Relaxed structures from a DFT study of SiH3(NMe2) adsorbed on bare TiN(111), ending in Ti

They can include metastable forms and reference structures, such as a clean host or a free molecule. Learned potentials proposed many of the starting structures, and made any amorphous part.

A slab (C2H9N37O12SiTi48, net moment 8 μB), relaxed in r2SCAN+rVV10 with the first 48 atoms held:
109
Lattice="10.3475 0 0 -5.1737 8.9612 0 0 0 29" pbc="T T F"
O 1.725 0 5
O 6.898 0 5
O -0.862 1.494 5
O 4.311 1.494 5
O 1.725 2.987 5
O 6.898 2.987 5
O -0.862 4.481 5
O 4.311 4.481 5
O -3.449 5.974 5
O 1.725 5.974 5
O -0.862 7.468 5
O 4.311 7.468 5
Ti 3.449 0 5.95
Ti 8.623 0 5.95
Ti 0.862 1.494 5.95
Ti 6.036 1.494 5.95
Ti -1.725 2.987 5.95
Ti 3.449 2.987 5.95
Ti 0.862 4.481 5.95
Ti 6.036 4.481 5.95
Ti -1.725 5.974 5.95
Ti 3.449 5.974 5.95
Ti -4.311 7.468 5.95
Ti 0.862 7.468 5.95
N 0 0 7.17
N 5.174 0 7.17
N 2.587 1.494 7.17
N 7.761 1.494 7.17
N 0 2.987 7.17
N 5.174 2.987 7.17
N -2.587 4.481 7.17
N 2.587 4.481 7.17
N 0 5.974 7.17
N 5.174 5.974 7.17
N -2.587 7.468 7.17
N 2.587 7.468 7.17
Ti 1.725 0 8.389
Ti 6.898 0 8.389
Ti -0.862 1.494 8.389
Ti 4.311 1.494 8.389
Ti 1.725 2.987 8.389
Ti 6.898 2.987 8.389
Ti -0.862 4.481 8.389
Ti 4.311 4.481 8.389
Ti -3.449 5.974 8.389
Ti 1.725 5.974 8.389
Ti -0.862 7.468 8.389
Ti 4.311 7.468 8.389
N 3.452 0.001 9.63
N 8.628 0 9.629
N 0.862 1.496 9.63
N 6.037 1.492 9.627
N -1.724 2.99 9.629
N 3.452 2.993 9.626
N 0.86 4.481 9.627
N 6.039 4.483 9.627
N -1.727 5.978 9.629
N 3.45 5.978 9.627
N -4.307 7.475 9.627
N 0.865 7.47 9.629
Ti 2.591 1.501 10.864
Ti 7.761 1.493 10.866
Ti -0.005 2.987 10.869
Ti 5.18 2.982 10.864
Ti 2.579 4.483 10.864
Ti 7.757 4.479 10.869
Ti -0.001 5.974 10.866
Ti 5.182 5.989 10.853
Ti -2.593 7.467 10.877
Ti 2.588 7.463 10.87
Ti -5.171 8.956 10.877
Ti 0.003 8.957 10.869
N 4.313 4.484 12.047
N 1.726 0.003 12.084
N 6.899 0.001 12.082
N -0.862 1.498 12.086
N 4.317 1.501 12.081
N 1.728 2.995 12.081
N 6.904 2.98 12.081
N -0.862 4.481 12.082
N -3.45 5.987 12.101
N 1.716 5.976 12.081
N -0.859 7.47 12.086
N 4.322 7.473 12.101
Ti 3.456 0.022 13.204
Ti 8.616 0.02 13.207
Ti 0.877 1.511 13.203
Ti 6.044 1.501 13.21
Ti 3.456 2.998 13.216
Ti 8.616 2.991 13.216
Ti 0.865 4.492 13.21
Ti 6.012 4.501 13.206
Ti -1.704 5.978 13.207
Ti 3.479 5.963 13.207
Ti 0.869 7.463 13.216
Ti -4.303 7.484 13.289
H 6.446 4.801 14.967
H 3.518 6.473 14.973
Si 4.993 5.66 15.218
N 5.906 7.251 15.514
H -2.552 6.312 15.793
H 4.139 8.409 15.782
H 0.477 0.259 16.247
C -3.175 7.085 16.25
C 5.12 8.262 16.243
H -2.617 8.027 16.254
H 4.723 5.183 16.61
H -3.37 6.783 17.288
H 4.953 7.945 17.282

A slab (C2H9N37O12SiTi48, net moment 3.4 μB), relaxed in r2SCAN+rVV10 with the first 48 atoms held:
109
Lattice="10.3475 0 0 -5.1737 8.9612 0 0 0 29" pbc="T T F"
O 1.725 0 5
O 6.898 0 5
O -0.862 1.494 5
O 4.311 1.494 5
O 1.725 2.987 5
O 6.898 2.987 5
O -0.862 4.481 5
O 4.311 4.481 5
O -3.449 5.974 5
O 1.725 5.974 5
O -0.862 7.468 5
O 4.311 7.468 5
Ti 3.449 0 5.95
Ti 8.623 0 5.95
Ti 0.862 1.494 5.95
Ti 6.036 1.494 5.95
Ti -1.725 2.987 5.95
Ti 3.449 2.987 5.95
Ti 0.862 4.481 5.95
Ti 6.036 4.481 5.95
Ti -1.725 5.974 5.95
Ti 3.449 5.974 5.95
Ti -4.311 7.468 5.95
Ti 0.862 7.468 5.95
N 0 0 7.17
N 5.174 0 7.17
N 2.587 1.494 7.17
N 7.761 1.494 7.17
N 0 2.987 7.17
N 5.174 2.987 7.17
N -2.587 4.481 7.17
N 2.587 4.481 7.17
N 0 5.974 7.17
N 5.174 5.974 7.17
N -2.587 7.468 7.17
N 2.587 7.468 7.17
Ti 1.725 0 8.389
Ti 6.898 0 8.389
Ti -0.862 1.494 8.389
Ti 4.311 1.494 8.389
Ti 1.725 2.987 8.389
Ti 6.898 2.987 8.389
Ti -0.862 4.481 8.389
Ti 4.311 4.481 8.389
Ti -3.449 5.974 8.389
Ti 1.725 5.974 8.389
Ti -0.862 7.468 8.389
Ti 4.311 7.468 8.389
N 3.45 0.001 9.627
N 8.621 0.004 9.629
N 0.861 1.498 9.625
N 6.025 1.497 9.628
N 3.45 2.996 9.631
N 8.619 2.99 9.629
N 0.87 4.486 9.63
N 6.04 4.484 9.632
N -1.718 5.971 9.633
N 3.455 5.981 9.631
N -4.304 7.469 9.63
N 0.866 7.469 9.631
Ti 2.58 1.498 10.85
Ti 7.736 1.497 10.858
Ti -0.003 2.996 10.854
Ti 5.171 2.995 10.868
Ti -2.584 4.479 10.881
Ti 2.601 4.495 10.873
Ti 0.004 5.98 10.875
Ti 5.177 5.976 10.865
Ti -2.578 7.461 10.864
Ti 2.589 7.467 10.867
Ti 0.002 8.95 10.864
Ti -5.17 8.957 10.857
N 9.467 1.51 12.003
N 1.729 0.018 12.074
N 6.901 0.015 12.095
N 4.307 1.505 12.078
N 1.721 2.987 12.082
N 6.902 2.98 12.099
N -0.854 4.476 12.101
N 4.327 4.489 12.088
N -3.439 5.981 12.094
N 1.718 5.974 12.095
N -0.853 7.446 12.094
N 4.324 7.482 12.097
Ti 3.449 0.006 13.175
Ti 8.643 0.051 13.212
Ti 0.821 1.491 13.228
Ti 6.007 1.51 13.228
Ti 8.64 2.937 13.229
Ti 3.427 2.992 13.213
Ti 0.881 4.467 13.215
Ti 6.029 4.504 13.206
Ti -1.696 5.967 13.219
Ti 3.477 6.011 13.213
Ti -4.285 7.478 13.223
Ti 0.903 7.485 13.21
H 5.182 5.996 14.208
H 2.614 7.493 14.2
H 9.466 1.485 14.368
Si 2.587 1.389 15.074
N 2.667 1.6 16.765
H 0.929 2.765 16.848
H 4.447 0.513 16.951
C 1.643 2.293 17.523
C 3.695 0.986 17.583
H 3.269 0.222 18.244
H 1.097 1.599 18.174
H 4.186 1.742 18.208
H 2.095 3.068 18.153

A slab (C2H9N37O12SiTi48, net moment 3.2 μB), relaxed in rev-vdW-DF2 with the first 48 atoms held:
109
Lattice="10.362 0 0 -5.181 8.9737 0 0 0 29.0406" pbc="T T F"
O 1.727 0 5.007
O 6.908 0 5.007
O -0.863 1.496 5.007
O 4.317 1.496 5.007
O 1.727 2.991 5.007
O 6.908 2.991 5.007
O -0.863 4.487 5.007
O 4.317 4.487 5.007
O -3.454 5.982 5.007
O 1.727 5.982 5.007
O -0.863 7.479 5.007
O 4.317 7.479 5.007
Ti 3.454 0 5.958
Ti 8.635 0 5.958
Ti 0.863 1.496 5.958
Ti 6.045 1.496 5.958
Ti -1.727 2.991 5.958
Ti 3.454 2.991 5.958
Ti 0.863 4.487 5.958
Ti 6.045 4.487 5.958
Ti -1.727 5.982 5.958
Ti 3.454 5.982 5.958
Ti -4.317 7.479 5.958
Ti 0.863 7.479 5.958
N 0 0 7.18
N 5.181 0 7.18
N 2.591 1.496 7.18
N 7.772 1.496 7.18
N 0 2.991 7.18
N 5.181 2.991 7.18
N -2.591 4.487 7.18
N 2.591 4.487 7.18
N 0 5.982 7.18
N 5.181 5.982 7.18
N -2.591 7.479 7.18
N 2.591 7.479 7.18
Ti 1.727 0 8.401
Ti 6.908 0 8.401
Ti -0.863 1.496 8.401
Ti 4.317 1.496 8.401
Ti 1.727 2.991 8.401
Ti 6.908 2.991 8.401
Ti -0.863 4.487 8.401
Ti 4.317 4.487 8.401
Ti -3.454 5.982 8.401
Ti 1.727 5.982 8.401
Ti -0.863 7.479 8.401
Ti 4.317 7.479 8.401
N 3.458 0.003 9.641
N 0.865 1.495 9.641
N 6.05 1.498 9.64
N -1.725 2.989 9.636
N 3.457 2.995 9.638
N 0.858 4.489 9.637
N 6.043 4.493 9.639
N -1.729 5.989 9.64
N 3.453 5.987 9.637
N -4.315 7.485 9.643
N 0.865 7.481 9.641
N 3.461 8.971 9.641
Ti 5.186 -0.001 10.882
Ti 2.597 1.5 10.878
Ti 7.786 1.49 10.881
Ti -0.007 2.987 10.88
Ti 5.188 2.996 10.88
Ti 2.582 4.487 10.871
Ti 7.769 4.475 10.858
Ti -0.007 5.988 10.878
Ti 5.18 5.998 10.877
Ti -2.591 7.485 10.894
Ti 2.591 7.48 10.886
Ti -5.176 8.968 10.893
N 1.733 0.01 12.119
N -0.852 1.486 12.115
N 4.324 1.503 12.109
N 1.734 2.998 12.103
N 6.914 2.978 12.101
N -0.863 4.495 12.104
N 4.319 4.485 12.074
N -3.456 5.998 12.1
N 1.708 5.987 12.103
N -0.86 7.487 12.112
N 4.319 7.483 12.143
N 1.73 8.972 12.118
Ti 3.467 0.011 13.213
Ti 8.629 0.029 13.229
Ti 0.881 1.529 13.192
Ti 6.05 1.498 13.213
Ti -1.742 3.025 13.202
Ti 3.474 3.005 13.224
Ti 0.864 4.49 13.213
Ti 6.056 4.531 13.218
Ti 3.455 5.941 13.195
Ti -1.747 5.974 13.219
Ti 0.855 7.471 13.216
Ti -4.324 7.5 13.308
H 7.774 4.476 14.21
H 3.42 6.169 15.091
Si 5.017 5.893 15.204
H 3.455 8.318 15.248
N 5.495 7.687 15.465
H 9.842 0.669 15.688
C 4.39 8.579 15.822
H -2.938 7.189 16.189
H -3.358 8.916 16.324
C -3.753 7.89 16.416
H 5.16 5.333 16.592
H 4.063 8.438 16.872
H -4.098 7.724 17.454

A slab (C2H9N37O12SiTi48, net moment 5 μB), relaxed in vdW-DF2 with the first 48 atoms held:
109
Lattice="10.6041 0 0 -5.3021 9.1834 0 0 0 29.7192" pbc="T T F"
O 1.768 0 5.124
O 7.069 0 5.124
O -0.883 1.531 5.124
O 4.418 1.531 5.124
O 1.768 3.061 5.124
O 7.069 3.061 5.124
O -0.883 4.592 5.124
O 4.418 4.592 5.124
O -3.535 6.122 5.124
O 1.768 6.122 5.124
O -0.883 7.653 5.124
O 4.418 7.653 5.124
Ti 3.534 0 6.098
Ti 8.837 0 6.098
Ti 0.883 1.531 6.098
Ti 6.186 1.531 6.098
Ti -1.768 3.061 6.098
Ti 3.534 3.061 6.098
Ti 0.883 4.592 6.098
Ti 6.186 4.592 6.098
Ti -1.768 6.122 6.098
Ti 3.534 6.122 6.098
Ti -4.418 7.653 6.098
Ti 0.883 7.653 6.098
N 0 0 7.348
N 5.302 0 7.348
N 2.651 1.531 7.348
N 7.953 1.531 7.348
N 0 3.061 7.348
N 5.302 3.061 7.348
N -2.651 4.592 7.348
N 2.651 4.592 7.348
N 0 6.122 7.348
N 5.302 6.122 7.348
N -2.651 7.653 7.348
N 2.651 7.653 7.348
Ti 1.768 0 8.597
Ti 7.069 0 8.597
Ti -0.883 1.531 8.597
Ti 4.418 1.531 8.597
Ti 1.768 3.061 8.597
Ti 7.069 3.061 8.597
Ti -0.883 4.592 8.597
Ti 4.418 4.592 8.597
Ti -3.535 6.122 8.597
Ti 1.768 6.122 8.597
Ti -0.883 7.653 8.597
Ti 4.418 7.653 8.597
N 3.536 0 9.862
N 0.883 1.532 9.862
N 6.187 1.53 9.857
N -1.768 3.064 9.861
N 3.537 3.065 9.858
N 0.882 4.593 9.857
N 6.188 4.597 9.862
N -1.771 6.126 9.863
N 3.538 6.127 9.862
N -4.415 7.658 9.865
N 0.886 7.654 9.861
N 3.539 9.182 9.862
Ti 2.655 1.538 11.124
Ti 7.951 1.529 11.121
Ti -0.005 3.063 11.128
Ti 5.31 3.057 11.126
Ti 2.643 4.597 11.126
Ti 7.946 4.589 11.134
Ti -0.001 6.12 11.121
Ti 5.314 6.143 11.13
Ti 2.652 7.646 11.135
Ti -2.66 7.653 11.144
Ti -5.298 9.176 11.144
Ti 0.004 9.18 11.128
N 4.421 4.596 12.348
N 1.772 0.008 12.39
N 7.071 0 12.386
N -0.884 1.534 12.383
N 4.42 1.537 12.382
N 1.771 3.066 12.382
N 7.076 3.054 12.396
N -0.885 4.593 12.386
N -3.538 6.135 12.43
N 1.758 6.124 12.396
N -0.881 7.654 12.384
N 4.43 7.656 12.43
Ti 3.546 0.018 13.514
Ti 8.829 0.033 13.512
Ti 0.893 1.55 13.514
Ti 6.187 1.53 13.518
Ti -1.765 3.057 13.516
Ti 3.539 3.069 13.528
Ti 0.883 4.593 13.518
Ti 6.147 4.603 13.537
Ti -1.736 6.132 13.512
Ti 3.563 6.094 13.537
Ti 0.878 7.653 13.516
Ti -4.397 7.691 13.633
H 6.558 4.916 15.329
H 3.628 6.603 15.33
Si 5.1 5.773 15.592
N 6.027 7.383 15.923
H -2.664 6.449 16.213
H 4.258 8.57 16.206
H 0.465 0.169 16.713
C -3.295 7.204 16.684
H -2.746 8.148 16.715
C 5.226 8.403 16.68
H 4.804 5.258 16.962
H -3.504 6.878 17.712
H 5.045 8.06 17.708

A slab (C2H9N37O12SiTi48), relaxed in rev-vdW-DF2 with the first 48 atoms held:
109
Lattice="10.362 0 0 -5.181 8.9737 0 0 0 29.0406" pbc="T T F"
O 1.727 0 5.007
O 6.908 0 5.007
O -0.863 1.496 5.007
O 4.317 1.496 5.007
O 1.727 2.991 5.007
O 6.908 2.991 5.007
O -0.863 4.487 5.007
O 4.317 4.487 5.007
O -3.454 5.982 5.007
O 1.727 5.982 5.007
O -0.863 7.479 5.007
O 4.317 7.479 5.007
Ti 3.454 0 5.958
Ti 8.635 0 5.958
Ti 0.863 1.496 5.958
Ti 6.045 1.496 5.958
Ti -1.727 2.991 5.958
Ti 3.454 2.991 5.958
Ti 0.863 4.487 5.958
Ti 6.045 4.487 5.958
Ti -1.727 5.982 5.958
Ti 3.454 5.982 5.958
Ti -4.317 7.479 5.958
Ti 0.863 7.479 5.958
N 0 0 7.18
N 5.181 0 7.18
N 2.591 1.496 7.18
N 7.772 1.496 7.18
N 0 2.991 7.18
N 5.181 2.991 7.18
N -2.591 4.487 7.18
N 2.591 4.487 7.18
N 0 5.982 7.18
N 5.181 5.982 7.18
N -2.591 7.479 7.18
N 2.591 7.479 7.18
Ti 1.727 0 8.401
Ti 6.908 0 8.401
Ti -0.863 1.496 8.401
Ti 4.317 1.496 8.401
Ti 1.727 2.991 8.401
Ti 6.908 2.991 8.401
Ti -0.863 4.487 8.401
Ti 4.317 4.487 8.401
Ti -3.454 5.982 8.401
Ti 1.727 5.982 8.401
Ti -0.863 7.479 8.401
Ti 4.317 7.479 8.401
N 3.454 0.005 9.638
N 8.637 0 9.641
N 0.867 1.499 9.64
N 6.051 1.496 9.643
N -1.718 2.988 9.638
N 3.458 2.998 9.641
N 0.868 4.49 9.642
N 6.046 4.489 9.637
N -1.73 5.985 9.636
N 3.452 5.986 9.639
N -4.319 7.484 9.636
N 0.86 7.481 9.638
Ti 0.004 0.018 10.888
Ti 2.597 1.504 10.871
Ti 7.783 1.49 10.887
Ti 0.007 2.992 10.887
Ti 5.182 2.996 10.879
Ti -2.576 4.47 10.871
Ti 2.606 4.491 10.895
Ti -0.017 5.986 10.862
Ti 5.171 5.978 10.875
Ti -2.596 7.489 10.882
Ti 2.573 7.479 10.873
Ti -0.005 8.967 10.884
N 6.901 5.99 12.049
N 1.724 0.001 12.123
N 6.923 0.015 12.109
N 4.329 1.507 12.116
N 9.492 1.491 12.12
N 1.739 2.998 12.11
N 6.934 2.97 12.119
N -0.865 4.476 12.117
N 4.317 4.514 12.14
N 1.739 5.987 12.113
N -0.89 7.484 12.085
N 4.325 7.481 12.051
Ti 3.45 0.036 13.201
Ti 0.883 1.515 13.199
Ti 6.067 1.483 13.216
Ti -1.71 2.967 13.219
Ti 3.443 2.997 13.22
Ti 0.853 4.528 13.211
Ti 6.063 4.502 13.165
Ti -1.72 6.002 13.192
Ti 0.853 7.471 13.192
Ti 3.502 6.063 13.288
Ti -4.315 7.475 13.308
Ti 3.489 8.902 13.263
H 2.587 1.498 14.228
H -0.004 5.996 14.211
H 2.426 7.494 14.158
C 4.482 7.398 15.008
Si 6.708 5.704 15.227
H 3.9 6.493 15.369
N 5.856 7.336 15.439
H 3.974 8.288 15.455
H 0.74 0.343 16.19
H -2.705 5.796 16.395
C -4.079 8.309 16.453
H -2.982 8.334 16.494
H -4.475 8.029 17.444

A slab (C2H9N37O12SiTi48), relaxed in vdW-DF2 with the first 48 atoms held:
109
Lattice="10.6041 0 0 -5.3021 9.1834 0 0 0 29.7192" pbc="T T F"
O 1.768 0 5.124
O 7.069 0 5.124
O -0.883 1.531 5.124
O 4.418 1.531 5.124
O 1.768 3.061 5.124
O 7.069 3.061 5.124
O -0.883 4.592 5.124
O 4.418 4.592 5.124
O -3.535 6.122 5.124
O 1.768 6.122 5.124
O -0.883 7.653 5.124
O 4.418 7.653 5.124
Ti 3.534 0 6.098
Ti 8.837 0 6.098
Ti 0.883 1.531 6.098
Ti 6.186 1.531 6.098
Ti -1.768 3.061 6.098
Ti 3.534 3.061 6.098
Ti 0.883 4.592 6.098
Ti 6.186 4.592 6.098
Ti -1.768 6.122 6.098
Ti 3.534 6.122 6.098
Ti -4.418 7.653 6.098
Ti 0.883 7.653 6.098
N 0 0 7.348
N 5.302 0 7.348
N 2.651 1.531 7.348
N 7.953 1.531 7.348
N 0 3.061 7.348
N 5.302 3.061 7.348
N -2.651 4.592 7.348
N 2.651 4.592 7.348
N 0 6.122 7.348
N 5.302 6.122 7.348
N -2.651 7.653 7.348
N 2.651 7.653 7.348
Ti 1.768 0 8.597
Ti 7.069 0 8.597
Ti -0.883 1.531 8.597
Ti 4.418 1.531 8.597
Ti 1.768 3.061 8.597
Ti 7.069 3.061 8.597
Ti -0.883 4.592 8.597
Ti 4.418 4.592 8.597
Ti -3.535 6.122 8.597
Ti 1.768 6.122 8.597
Ti -0.883 7.653 8.597
Ti 4.418 7.653 8.597
N 3.531 0.004 9.86
N 0.886 1.531 9.862
N 6.191 1.53 9.863
N -1.759 3.057 9.859
N 3.539 3.07 9.863
N 0.889 4.596 9.863
N 6.186 4.595 9.861
N -1.77 6.125 9.857
N 3.535 6.127 9.864
N -4.42 7.657 9.86
N 0.88 7.656 9.86
N 3.537 9.182 9.863
Ti 0.003 0.013 11.147
Ti 2.659 1.543 11.115
Ti 7.963 1.523 11.134
Ti 0.011 3.065 11.133
Ti 5.303 3.065 11.128
Ti -2.634 4.57 11.121
Ti 2.669 4.6 11.149
Ti -0.02 6.126 11.108
Ti 5.292 6.118 11.139
Ti -2.661 7.664 11.142
Ti 2.63 7.653 11.125
Ti -0.009 9.174 11.132
N 7.063 6.127 12.329
N 4.424 7.656 12.337
N 7.084 0.016 12.387
N 4.428 1.544 12.395
N 9.715 1.524 12.392
N 7.096 3.04 12.404
N 1.78 3.068 12.389
N -0.888 4.58 12.4
N 4.423 4.617 12.431
N 1.777 6.126 12.393
N -0.912 7.657 12.365
N -3.539 9.181 12.407
Ti 3.535 0.041 13.504
Ti 0.898 1.549 13.503
Ti 6.21 1.513 13.513
Ti -1.741 3.018 13.517
Ti 3.518 3.071 13.524
Ti 0.874 4.63 13.513
Ti 6.211 4.604 13.481
Ti -1.765 6.141 13.5
Ti 0.867 7.652 13.502
Ti 3.584 6.205 13.608
Ti 3.57 9.116 13.579
Ti -4.412 7.645 13.653
H 2.645 1.529 14.516
H -0.002 6.131 14.497
H 2.484 7.673 14.456
C 4.612 7.506 15.416
Si 6.86 5.768 15.595
H 4.032 6.614 15.761
N 6.011 7.428 15.817
H 4.128 8.384 15.869
H 0.787 0.198 16.666
H -2.797 5.842 16.753
C -4.162 8.371 16.887
H -3.074 8.386 16.939
H -4.566 8.053 17.855
